Relaxed structures: Fm-3m Al(111) on P-31c Ti6O(0001)

3 cells of Al(111) on 1 of Ti6O(0001), with [11-2] along [11-20]; the film is strained by +4.6% and +4.6% in the plane and −3.4% along its normal. The learned potential PET-MAD placed the film on the substrate, for up to three pairs of terminations. DFT then relaxed up to 6 Å on each side of the interface, with the rest of the substrate held and the rest of the film rigid, and the same atoms of each slab alone.

The interface (18 Al, 3 O and 18 Ti atoms), relaxed in r2SCAN+rVV10:
39
Lattice="5.0972 0 0 -2.5486 4.4143 0 0 0 40.32" pbc="T T F"
O 2.544 1.468 7.197
Ti 3.371 0.051 8.204
Ti 0.902 1.464 8.202
Ti 3.365 2.892 8.206
Ti -0.845 1.482 10.432
Ti 1.679 2.94 10.429
Ti -0.842 4.396 10.431
O -0.001 2.943 11.645
Ti 0.835 1.484 12.881
Ti -1.681 2.949 12.881
Ti 0.846 4.395 12.881
Ti 1.71 0.025 15.126
Ti 4.235 1.472 15.127
Ti 1.719 2.936 15.126
O 2.555 1.477 16.358
Ti 3.397 0.019 17.59
Ti 0.873 1.479 17.592
Ti 3.395 2.934 17.59
Ti -0.841 1.472 19.822
Ti 1.701 2.949 19.822
Ti -0.852 4.408 19.823
Al 2.549 1.467 22.072
Al 0.001 2.938 22.074
Al 2.549 4.41 22.075
Al 4.244 1.457 24.291
Al 1.694 2.93 24.291
Al -0.854 4.401 24.291
Al 0.835 1.439 26.558
Al 3.384 2.911 26.558
Al 0.835 4.382 26.558
Al 2.534 1.439 28.776
Al -0.014 2.911 28.776
Al 2.534 4.382 28.776
Al 4.237 1.436 30.985
Al 1.689 2.907 30.985
Al -0.86 4.379 30.985
Al 0.841 1.431 33.237
Al 3.39 2.902 33.237
Al 0.841 4.374 33.237

The slab of P-31c Ti6O(0001) alone (3 O and 18 Ti atoms), relaxed in r2SCAN+rVV10:
21
Lattice="5.0972 0 0 -2.5486 4.4143 0 0 0 25.6" pbc="T T F"
O 2.544 1.468 6.511
Ti 3.371 0.051 7.518
Ti 0.902 1.464 7.516
Ti 3.365 2.892 7.52
Ti -0.845 1.482 9.746
Ti 1.679 2.94 9.743
Ti -0.842 4.396 9.745
O -0.001 2.943 10.959
Ti 0.835 1.484 12.195
Ti -1.681 2.949 12.195
Ti 0.846 4.395 12.195
Ti 1.708 0.021 14.44
Ti 4.234 1.468 14.441
Ti 1.716 2.933 14.441
O 2.551 1.472 15.671
Ti 3.387 0.022 16.923
Ti 0.88 1.473 16.924
Ti 3.384 2.921 16.921
Ti -0.837 1.472 19.084
Ti 1.695 2.956 19.088
Ti -0.857 4.402 19.093

The strained slab of Fm-3m Al(111) alone (18 Al atoms), relaxed in r2SCAN+rVV10:
18
Lattice="5.0972 0 0 -2.5486 4.4143 0 0 0 25.6" pbc="T T F"
Al 0.015 0.013 7.155
Al 2.564 1.484 7.155
Al 0.015 2.955 7.155
Al 1.711 0.008 9.437
Al -0.838 1.479 9.437
Al 1.711 2.951 9.437
Al 3.41 0.006 11.691
Al 0.861 1.477 11.691
Al -1.688 2.949 11.691
Al 0.011 0.006 13.909
Al 2.56 1.477 13.909
Al 0.012 2.949 13.909
Al 1.715 0.003 16.118
Al -0.834 1.474 16.118
Al 1.715 2.946 16.118
Al 0.867 1.469 18.37
Al -1.682 2.941 18.37
Al 0.867 4.412 18.37
